Relaxed structures from a DFT study of randomly placed P atoms on Rh sites in Rh (Fm-3m); 2.9 per 100 lattice sites

They can include metastable forms, forms that only their symmetry keeps from distorting, and reference structures, such as a clean host or a free molecule. Many lattices were held, and may come from another functional. Learned potentials proposed many of the starting structures, and made any amorphous part.

A periodic cell (6 P and 202 Rh atoms), relaxed in PBEsol with the lattice free:
208
Lattice="3.7641 -9.4294 9.4365 3.7616 -7.5523 -11.3315 13.1839 5.6663 0.0047" pbc="T T T"
Rh 5.746 -7.622 -9.506
Rh 16.969 -3.789 -9.459
Rh 7.542 -5.663 -9.427
Rh 11.298 -5.66 -9.431
Rh 9.424 -3.765 -9.432
Rh 13.192 -3.801 -9.447
Rh 15.073 -1.898 -9.443
Rh 5.647 -9.438 -7.553
Rh 9.407 -9.432 -7.572
Rh 3.776 -7.562 -7.561
Rh 7.545 -7.566 -7.558
Rh 11.303 -7.546 -7.553
Rh 5.671 -5.68 -7.577
Rh 13.194 -5.662 -7.565
Rh 16.948 -5.673 -7.566
Rh 15.085 -3.804 -7.587
Rh 15.066 -0.009 -7.559
Rh 9.42 -5.656 -7.544
Rh 7.535 -3.758 -7.533
Rh 11.304 -3.768 -7.544
Rh 13.188 -1.898 -7.548
Rh 5.649 -11.334 -5.658
Rh 9.418 -11.323 -5.669
Rh 7.535 -9.429 -5.658
Rh 11.303 -9.43 -5.667
Rh 5.644 -7.548 -5.663
Rh 9.417 -7.544 -5.664
Rh 13.177 -7.545 -5.669
Rh 16.95 -7.55 -5.668
Rh 3.775 -5.676 -5.688
Rh 7.527 -5.656 -5.655
Rh 11.298 -5.655 -5.654
Rh 15.067 -5.661 -5.659
Rh 5.647 -3.781 -5.667
Rh 9.415 -3.774 -5.659
Rh 13.191 -3.767 -5.671
Rh 16.945 -3.776 -5.661
Rh 7.538 -1.888 -5.676
Rh 11.296 -1.886 -5.657
Rh 15.075 -1.865 -5.65
Rh 13.186 -0.003 -5.653
Rh 15.066 1.859 -5.652
P 15.102 -0.046 -3.91
Rh 9.41 -13.203 -3.784
Rh 7.524 -11.319 -3.786
Rh 11.296 -11.32 -3.779
Rh 15.061 -11.313 -3.789
Rh 5.649 -9.44 -3.781
Rh 9.423 -9.438 -3.782
Rh 13.173 -9.434 -3.781
Rh 16.948 -9.439 -3.779
Rh 15.065 -7.55 -3.782
Rh 18.837 -7.559 -3.771
Rh 3.753 -7.531 -3.773
Rh 7.533 -7.545 -3.78
Rh 11.298 -7.543 -3.773
Rh 9.422 -5.65 -3.773
Rh 13.183 -5.656 -3.78
Rh 16.953 -5.664 -3.777
Rh 5.648 -5.649 -3.766
Rh 3.741 -3.818 -3.778
Rh 7.517 -3.768 -3.766
Rh 11.299 -3.765 -3.769
Rh 15.069 -3.773 -3.777
Rh 5.65 -1.886 -3.756
Rh 9.409 -1.885 -3.771
Rh 13.207 -1.866 -3.777
Rh 7.54 -0.001 -3.802
Rh 11.295 -0.003 -3.768
Rh 13.196 1.862 -3.767
P 3.751 -2 -2.183
Rh 9.392 -15.093 -1.892
Rh 7.524 -13.196 -1.889
Rh 11.305 -13.194 -1.894
Rh 15.069 -13.182 -1.899
Rh 5.646 -11.325 -1.89
Rh 9.412 -11.324 -1.892
Rh 13.177 -11.32 -1.893
Rh 16.955 -11.327 -1.889
Rh 7.535 -9.435 -1.891
Rh 11.294 -9.424 -1.884
Rh 15.064 -9.435 -1.894
Rh 18.84 -9.445 -1.885
Rh 5.653 -7.551 -1.889
Rh 16.953 -7.552 -1.888
Rh 9.407 -7.539 -1.889
Rh 13.182 -7.544 -1.886
Rh 3.739 -5.691 -1.911
Rh 7.52 -5.652 -1.887
Rh 11.3 -5.658 -1.889
Rh 15.068 -5.656 -1.89
Rh 1.883 -3.801 -1.889
Rh 9.406 -3.765 -1.885
Rh 13.177 -3.766 -1.89
Rh 16.956 -3.771 -1.887
Rh 7.516 -1.883 -1.866
Rh 11.296 -1.882 -1.884
Rh 15.054 -1.882 -1.895
Rh 9.376 0.015 -1.888
Rh 13.181 -0.006 -1.89
Rh 5.761 0.077 -1.911
Rh 11.305 1.883 -1.888
Rh 13.195 3.765 -1.864
Rh 5.591 -3.689 -1.83
Rh 7.543 -15.11 -0.004
Rh 9.41 -13.199 0.002
Rh 7.53 -11.32 0
Rh 11.295 -11.32 -0.003
Rh 15.064 -11.31 0.005
Rh 5.65 -9.438 0
Rh 9.414 -9.434 -0.001
Rh 13.184 -9.432 0
Rh 16.953 -9.437 0
Rh 3.771 -7.553 -0.004
Rh 18.837 -7.552 0.007
Rh 7.533 -7.548 -0.002
Rh 11.289 -7.533 -0.002
Rh 15.067 -7.544 -0.007
Rh 5.661 -5.655 0
Rh 13.185 -5.656 0.002
Rh 16.955 -5.662 -0.002
Rh 9.402 -5.642 -0.002
Rh 3.715 -3.928 -0.012
Rh 11.29 -3.771 -0.003
Rh 15.066 -3.774 0.001
Rh 7.507 -3.747 0
Rh 2.025 -1.897 -0.038
Rh 9.404 -1.873 0.002
Rh 13.17 -1.894 0.004
Rh 4.839 -1.589 -0.04
Rh 0.022 -0.032 0.001
Rh 7.512 -0.033 0.013
Rh 11.299 0.034 0.02
Rh 15.032 -0.029 0.008
P 3.747 0.462 0.007
Rh 5.697 1.898 -0.001
Rh 9.366 1.877 -0.028
Rh 13.187 1.892 0.015
Rh 11.298 3.725 0.031
Rh 5.586 -3.67 1.816
Rh 7.535 -13.215 1.885
Rh 5.648 -11.321 1.885
Rh 9.409 -11.32 1.89
Rh 13.178 -11.313 1.888
Rh 7.531 -9.434 1.889
Rh 11.291 -9.422 1.886
Rh 15.063 -9.434 1.875
Rh 5.659 -7.55 1.897
Rh 9.405 -7.534 1.885
Rh 13.183 -7.541 1.886
Rh 16.943 -7.546 1.892
Rh 3.762 -5.688 1.892
Rh 11.299 -5.654 1.888
Rh 15.072 -5.654 1.884
Rh 7.515 -5.645 1.877
Rh 1.919 -3.761 1.876
Rh 9.41 -3.76 1.884
Rh 13.184 -3.772 1.893
Rh 16.948 -3.765 1.896
Rh 7.518 -1.879 1.873
Rh 11.297 -1.884 1.892
Rh 15.062 -1.896 1.894
Rh 5.677 0.015 1.899
Rh 9.449 0.032 1.878
Rh 13.166 0.011 1.89
P 11.321 1.947 2.006
P 3.731 -1.994 2.147
Rh 7.531 -11.323 3.769
Rh 5.648 -9.439 3.779
Rh 9.41 -9.433 3.773
Rh 13.186 -9.424 3.773
Rh 3.774 -7.543 3.778
Rh 7.532 -7.541 3.772
Rh 11.298 -7.538 3.764
Rh 15.065 -7.546 3.772
Rh 13.188 -5.658 3.78
Rh 16.949 -5.666 3.773
Rh 5.649 -5.645 3.768
Rh 9.409 -5.645 3.763
Rh 3.765 -3.786 3.789
Rh 7.521 -3.761 3.754
Rh 11.301 -3.766 3.774
Rh 15.076 -3.775 3.789
Rh 9.409 -1.876 3.772
Rh 13.186 -1.884 3.782
Rh 11.303 0.019 3.768
Rh 15.068 -0.003 3.789
Rh 9.424 -7.53 5.646
Rh 7.534 -5.643 5.645
Rh 5.649 -11.333 5.675
Rh 7.549 -9.462 5.694
Rh 5.665 -7.551 5.665
Rh 13.164 -7.547 5.678
Rh 3.774 -5.675 5.677
Rh 11.299 -5.674 5.67
Rh 15.076 -5.658 5.679
Rh 9.413 -3.769 5.655
Rh 13.191 -3.781 5.664
Rh 16.957 -3.775 5.667
Rh 11.295 -1.888 5.658
Rh 15.069 -1.888 5.672
Rh 7.552 -7.556 7.55
Rh 9.442 -5.667 7.541
Rh 5.682 -9.461 7.576
Rh 3.774 -7.555 7.552
P 11.317 -7.519 7.6
Rh 13.161 -5.67 7.55
Rh 15.079 -3.771 7.558

A periodic cell (6 P and 202 Rh atoms), relaxed in PBEsol with the lattice free:
208
Lattice="3.7726 -7.5493 -11.3212 -11.2963 3.7806 -7.5441 7.5299 11.3249 -3.7793" pbc="T T T"
Rh -1.875 3.791 -20.759
Rh -0.002 5.679 -20.756
Rh -5.643 -1.875 -18.87
Rh -3.751 0.006 -18.865
Rh -1.869 1.898 -18.867
Rh -3.754 3.782 -18.864
Rh -0.005 3.798 -18.86
Rh -1.879 5.677 -18.867
Rh 1.886 5.675 -18.861
Rh -0.001 7.566 -18.867
Rh -5.641 -3.765 -16.977
Rh -7.53 -1.878 -16.98
Rh -3.758 -1.883 -16.977
Rh -5.64 0.009 -16.978
Rh -1.866 -0.006 -16.977
Rh 1.885 0.004 -16.97
Rh -3.744 1.894 -16.985
Rh -0.004 1.884 -16.986
Rh 3.78 1.892 -16.983
Rh -1.873 3.788 -16.974
Rh 1.888 3.78 -16.979
Rh 5.647 3.775 -16.988
Rh -3.76 5.666 -16.972
Rh 0.006 5.678 -16.981
Rh 3.775 5.665 -16.989
Rh -1.882 7.56 -16.979
Rh 1.889 7.557 -16.99
Rh 0.007 9.446 -16.981
Rh -3.756 -3.769 -15.092
Rh 0.001 -3.767 -15.083
Rh -5.644 -1.881 -15.094
Rh -1.876 -1.881 -15.085
Rh 1.887 -1.892 -15.094
Rh -7.528 0.009 -15.097
Rh -3.757 0.006 -15.103
Rh 0.011 -0.001 -15.097
Rh 3.774 -0.004 -15.094
Rh -5.638 1.897 -15.093
Rh -1.874 1.888 -15.09
Rh 1.89 1.888 -15.096
Rh 5.658 1.888 -15.094
Rh -3.757 3.79 -15.094
Rh 0.003 3.759 -15.105
Rh 3.777 3.777 -15.097
Rh 7.538 3.775 -15.097
Rh -5.641 5.674 -15.086
Rh -1.863 5.673 -15.096
Rh 1.885 5.654 -15.09
Rh 5.655 5.667 -15.099
Rh 3.735 7.546 -15.076
Rh -3.756 7.557 -15.09
Rh 0.051 7.561 -15.064
Rh -1.867 9.446 -15.104
Rh 1.915 9.494 -15.109
P 1.877 7.641 -13.315
Rh 0.001 -5.658 -13.203
Rh -1.88 -3.766 -13.206
Rh 1.887 -3.77 -13.205
Rh -3.765 -1.867 -13.199
Rh 0.001 -1.888 -13.199
Rh 3.774 -1.887 -13.207
Rh -9.403 0.016 -13.2
Rh -5.637 0.025 -13.217
Rh -1.897 -0.006 -13.192
Rh 1.883 -0.003 -13.205
Rh 5.659 -0.004 -13.209
Rh -7.52 1.903 -13.205
Rh -3.754 1.89 -13.2
Rh -0.001 1.883 -13.198
Rh 3.778 1.884 -13.208
Rh 7.539 1.887 -13.205
Rh -5.637 3.786 -13.202
Rh -1.878 3.773 -13.214
Rh 1.895 3.752 -13.21
Rh 5.658 3.776 -13.205
Rh 9.414 3.784 -13.212
Rh 0.015 5.615 -13.238
Rh -3.741 5.687 -13.189
Rh 3.742 5.676 -13.202
Rh 7.527 5.669 -13.206
Rh 5.635 7.549 -13.203
Rh -5.629 7.555 -13.192
Rh -1.844 7.574 -13.183
Rh -3.756 9.44 -13.207
Rh 3.717 9.419 -13.187
Rh 0.012 9.458 -13.208
Rh -1.874 11.353 -13.222
P -1.882 9.565 -11.598
Rh 0.211 7.475 -11.495
Rh 3.767 -7.543 -11.325
Rh 1.878 -5.652 -11.32
Rh -0.003 -3.765 -11.309
Rh 3.778 -3.774 -11.323
Rh -1.922 -1.868 -11.303
Rh 1.885 -1.89 -11.316
Rh 5.662 -1.887 -11.322
Rh -7.521 0.019 -11.322
P -3.733 -0.002 -11.34
Rh -0.001 -0.004 -11.311
Rh 3.774 -0.01 -11.326
Rh -9.404 1.921 -11.333
Rh -5.607 1.865 -11.312
Rh -1.898 1.873 -11.32
Rh 1.888 1.88 -11.313
Rh 5.656 1.881 -11.317
Rh -7.519 3.788 -11.317
Rh -3.756 3.786 -11.322
Rh 0.007 3.77 -11.308
Rh 3.781 3.763 -11.32
Rh 7.535 3.777 -11.314
Rh 1.914 5.593 -11.308
Rh -5.632 5.678 -11.322
Rh -1.842 5.687 -11.309
Rh 5.645 5.664 -11.32
Rh 9.411 5.671 -11.321
Rh 3.729 7.546 -11.328
Rh 7.518 7.563 -11.324
Rh -5.629 9.444 -11.309
Rh 1.863 9.463 -11.285
Rh -3.721 11.314 -11.317
Rh -0.022 11.321 -11.299
Rh -1.887 13.233 -11.313
Rh -3.626 7.637 -11.235
Rh -0.428 9.202 -9.671
Rh 1.892 -3.77 -9.425
Rh -0.009 -1.889 -9.431
Rh 3.771 -1.884 -9.431
Rh -5.643 0.026 -9.411
Rh -1.92 -0.003 -9.445
Rh 1.886 -0.005 -9.43
Rh 5.655 -0.002 -9.433
Rh -7.509 1.893 -9.409
Rh -3.764 1.887 -9.429
Rh -0.008 1.881 -9.431
Rh 3.778 1.878 -9.437
Rh -9.406 3.785 -9.431
Rh -5.645 3.756 -9.419
Rh -1.873 3.773 -9.431
Rh 1.898 3.752 -9.413
Rh 5.65 3.775 -9.433
Rh -7.519 5.672 -9.432
Rh -3.761 5.657 -9.436
Rh 0 5.688 -9.449
Rh 3.766 5.661 -9.429
Rh 7.533 5.669 -9.432
Rh -5.628 7.563 -9.439
Rh 1.871 7.568 -9.437
Rh 5.64 7.558 -9.436
Rh -7.521 9.443 -9.434
Rh 3.754 9.449 -9.434
Rh -3.753 9.474 -9.414
Rh 1.858 11.325 -9.438
Rh -1.895 11.366 -9.414
Rh 0.031 13.223 -9.449
P -1.902 7.271 -9.332
P -5.665 1.938 -7.576
Rh -5.643 5.672 -7.554
Rh 5.647 5.66 -7.553
Rh 3.761 7.55 -7.551
Rh -3.721 7.563 -7.584
Rh -0.027 7.565 -7.569
Rh 7.523 7.558 -7.56
Rh 1.852 9.435 -7.571
Rh -0.006 11.304 -7.577
Rh 1.881 13.202 -7.554
Rh -1.897 -1.88 -7.544
Rh 1.885 -1.879 -7.548
Rh -3.797 0.029 -7.537
Rh -0.009 0.012 -7.531
Rh 3.772 0.002 -7.544
Rh -1.869 1.884 -7.527
Rh 1.876 1.886 -7.536
Rh -7.515 3.771 -7.542
Rh -3.781 3.753 -7.543
Rh -0.001 3.754 -7.524
Rh 3.773 3.778 -7.534
Rh -1.873 5.652 -7.535
Rh 1.876 5.664 -7.549
Rh 5.644 9.444 -7.547
Rh -1.899 9.478 -7.509
Rh 3.762 11.322 -7.547
Rh 0.003 -1.883 -5.653
Rh -1.878 0.014 -5.655
Rh 1.858 0.022 -5.664
Rh -3.786 1.883 -5.663
P 0.029 1.94 -5.695
Rh 3.776 1.889 -5.659
Rh -5.641 3.774 -5.668
Rh 1.874 3.767 -5.658
Rh -3.765 5.658 -5.667
Rh -0.001 5.662 -5.657
Rh 3.776 5.668 -5.657
Rh 5.653 7.546 -5.661
Rh 1.881 7.553 -5.668
Rh 3.758 9.44 -5.672
Rh 7.537 9.44 -5.669
Rh 5.648 11.329 -5.669
Rh -1.879 3.737 -5.637
Rh -0.003 0.026 -3.787
Rh -1.873 1.887 -3.774
Rh 1.886 1.885 -3.782
Rh 0.006 3.759 -3.784
Rh 3.777 3.78 -3.774
Rh 1.888 5.661 -3.775
Rh 3.765 7.552 -3.781
Rh 5.64 9.443 -3.787
Rh -0.005 1.891 -1.89
Rh 1.89 3.778 -1.889

A periodic cell (6 P and 202 Rh atoms), relaxed in PBEsol with the lattice free:
208
Lattice="0.0001 7.5319 11.3177 0.0062 -11.3051 7.5498 15.0997 -0.0057 0.0039" pbc="T T T"
P 4.033 -1.867 1.764
Rh 15.058 -1.861 1.826
Rh 1.834 0.003 1.828
Rh 7.569 -1.904 1.896
Rh 11.327 -1.887 1.892
Rh 5.662 -0.024 1.893
Rh 9.434 -0.007 1.887
Rh 13.211 -0.022 1.893
Rh 3.655 -0.204 3.656
Rh 5.688 -5.668 3.785
Rh 9.445 -5.661 3.784
Rh 1.897 -5.61 3.765
Rh 7.552 -3.791 3.782
Rh 11.347 -3.76 3.774
Rh 0.02 -3.695 3.756
Rh 5.667 -1.913 3.784
Rh 9.43 -1.893 3.778
P 13.097 -1.895 3.797
Rh 0.008 -0.088 3.757
Rh 7.545 0.001 3.779
Rh 11.347 -0.017 3.772
Rh 1.885 1.849 3.751
Rh 5.647 1.849 3.771
Rh 9.434 1.875 3.773
Rh 13.211 1.87 3.771
Rh 3.849 -3.84 3.855
P 1.802 -1.877 4.061
Rh 13.226 -3.733 5.649
Rh 13.221 -0.041 5.642
Rh 3.772 1.857 5.647
Rh 5.667 -7.551 5.672
Rh 1.891 -7.542 5.655
Rh 9.442 -7.546 5.661
Rh 13.213 -7.537 5.662
Rh 3.783 -5.669 5.696
Rh 7.554 -5.663 5.682
Rh 0.003 -5.631 5.658
Rh 11.336 -5.647 5.668
Rh 1.892 -3.755 5.66
Rh 5.69 -3.783 5.696
Rh 9.445 -3.78 5.665
Rh 3.783 -1.909 5.676
Rh 7.56 -1.894 5.67
Rh 11.325 -1.89 5.659
Rh 15.091 -1.893 5.701
Rh 1.89 -0.016 5.663
Rh 5.646 -0.02 5.651
Rh 9.438 -0.005 5.664
Rh 7.542 1.869 5.665
Rh 11.327 1.869 5.665
Rh 15.099 1.856 5.656
Rh 13.216 3.748 5.661
Rh 5.65 3.753 5.655
Rh 9.437 3.754 5.66
Rh 1.888 -9.426 7.531
Rh 9.444 -9.432 7.547
Rh 13.205 -9.425 7.536
Rh 7.562 -7.552 7.545
Rh 3.781 -7.548 7.546
Rh 11.323 -7.542 7.543
Rh 15.099 -7.54 7.535
Rh 1.881 1.879 7.55
Rh 5.66 1.877 7.537
Rh 9.438 1.878 7.546
Rh 13.215 1.869 7.547
Rh 3.774 3.754 7.531
Rh 7.541 3.764 7.539
Rh 11.332 3.762 7.548
Rh 15.097 3.752 7.535
Rh 5.664 -9.441 7.555
Rh 1.887 -5.658 7.572
Rh 5.671 -5.67 7.563
Rh 9.444 -5.663 7.552
Rh 13.217 -5.653 7.555
Rh 0.003 -3.774 7.565
Rh 3.779 -3.783 7.567
Rh 7.563 -3.783 7.564
Rh 11.321 -3.779 7.552
Rh 1.897 -1.886 7.583
Rh 5.672 -1.895 7.56
Rh 9.43 -1.894 7.559
Rh 13.202 -1.896 7.581
Rh 3.784 0.002 7.556
Rh 7.554 -0.008 7.553
Rh 11.321 -0.013 7.552
Rh 15.094 -0.006 7.562
Rh 3.769 -9.452 9.431
Rh 7.556 -9.43 9.426
Rh 11.329 -9.434 9.423
Rh 15.092 -9.436 9.42
Rh 5.659 -7.564 9.433
Rh 9.439 -7.551 9.436
Rh 13.225 -7.556 9.424
Rh 1.89 -7.544 9.443
Rh 7.549 -5.67 9.44
Rh 11.326 -5.67 9.438
Rh 5.663 -3.781 9.443
Rh 9.441 -3.782 9.446
Rh 13.217 -3.781 9.444
Rh 3.779 -1.894 9.438
Rh 7.544 -1.897 9.437
Rh 11.326 -1.9 9.443
Rh 1.894 0.012 9.438
Rh 5.662 -0.003 9.436
Rh 9.435 -0.008 9.434
Rh 13.209 -0.008 9.446
Rh 3.781 1.882 9.434
Rh 7.545 1.881 9.434
Rh 11.323 1.875 9.436
Rh 1.878 3.747 9.427
Rh 13.216 3.75 9.428
Rh 5.66 3.76 9.433
Rh 9.44 3.752 9.43
Rh 3.758 5.646 9.409
Rh 7.563 5.64 9.418
Rh 11.327 5.641 9.433
Rh 15.091 5.645 9.41
Rh 0.019 -5.673 9.455
Rh 3.767 -5.679 9.461
Rh 1.889 -3.807 9.464
Rh 15.1 -1.893 9.452
Rh 15.099 1.875 9.45
Rh 0.011 -7.557 11.307
Rh 3.764 -7.57 11.312
Rh 7.544 -7.564 11.324
Rh 11.336 -7.56 11.323
Rh 5.665 -5.676 11.321
Rh 9.437 -5.677 11.321
Rh 13.216 -5.673 11.32
Rh 0.01 -3.786 11.322
Rh 3.772 -3.786 11.321
Rh 7.545 -3.777 11.322
Rh 11.328 -3.784 11.324
Rh 1.887 -1.877 11.315
Rh 5.667 -1.885 11.323
Rh 9.438 -1.897 11.317
Rh 13.201 -1.879 11.35
Rh 3.773 0.002 11.326
Rh 7.548 -0.009 11.318
Rh 11.333 -0.024 11.336
Rh 1.891 1.907 11.336
Rh 5.655 1.883 11.328
Rh 9.444 1.871 11.323
Rh 13.214 1.861 11.347
Rh 0.028 3.772 11.33
Rh 3.756 3.781 11.334
Rh 7.55 3.754 11.317
Rh 11.324 3.755 11.321
Rh 5.669 5.638 11.301
Rh 9.429 5.639 11.307
Rh 1.86 5.681 11.251
Rh 13.208 5.651 11.284
Rh 3.764 7.489 11.332
Rh 7.55 7.521 11.313
Rh 15.078 -0.008 11.361
P 1.901 -5.526 11.468
Rh 1.888 -7.546 13.173
Rh 0.024 -5.667 13.174
Rh 3.751 -5.667 13.171
Rh 7.555 -5.659 13.199
Rh 11.327 -5.666 13.208
Rh 1.889 -3.766 13.208
Rh 5.657 -3.78 13.204
Rh 9.437 -3.78 13.204
Rh 13.219 -3.783 13.205
Rh 0.011 -1.885 13.217
Rh 3.759 -1.891 13.228
Rh 7.549 -1.889 13.212
Rh 11.325 -1.887 13.205
Rh 1.893 -0.015 13.233
Rh 5.656 0.002 13.207
Rh 9.44 -0.015 13.21
P 13.443 0.24 13.217
Rh 3.761 1.898 13.215
Rh 7.562 1.866 13.203
Rh 11.343 1.853 13.204
Rh 0.05 1.953 13.209
Rh 5.641 3.777 13.212
Rh 9.442 3.751 13.205
Rh 13.218 3.803 13.22
Rh 2.094 4.202 13.393
Rh 13.204 -1.868 15.049
Rh 1.888 -5.669 15.088
Rh 5.669 -5.662 15.097
Rh 9.442 -5.663 15.088
Rh 13.221 -5.662 15.098
Rh 0.014 -3.752 15.069
Rh 3.77 -3.766 15.08
Rh 7.549 -3.779 15.089
Rh 11.327 -3.777 15.085
Rh 5.666 -1.892 15.087
Rh 9.445 -1.895 15.094
P 1.869 -1.768 15.145
Rh 3.761 0 15.098
Rh 7.553 -0.004 15.1
Rh 11.34 -0.007 15.082
Rh 15.086 0.011 15.077
Rh 13.213 1.878 15.079
Rh 1.892 -3.733 16.93
Rh 0.012 -1.875 16.93
Rh 3.771 -1.895 16.947
Rh 5.664 -3.782 16.977
Rh 9.444 -3.775 16.973
Rh 13.21 -3.762 16.957
Rh 7.548 -1.903 16.98
Rh 11.328 -1.893 16.969
Rh 15.082 -3.759 18.827
Rh 11.32 -3.78 18.861
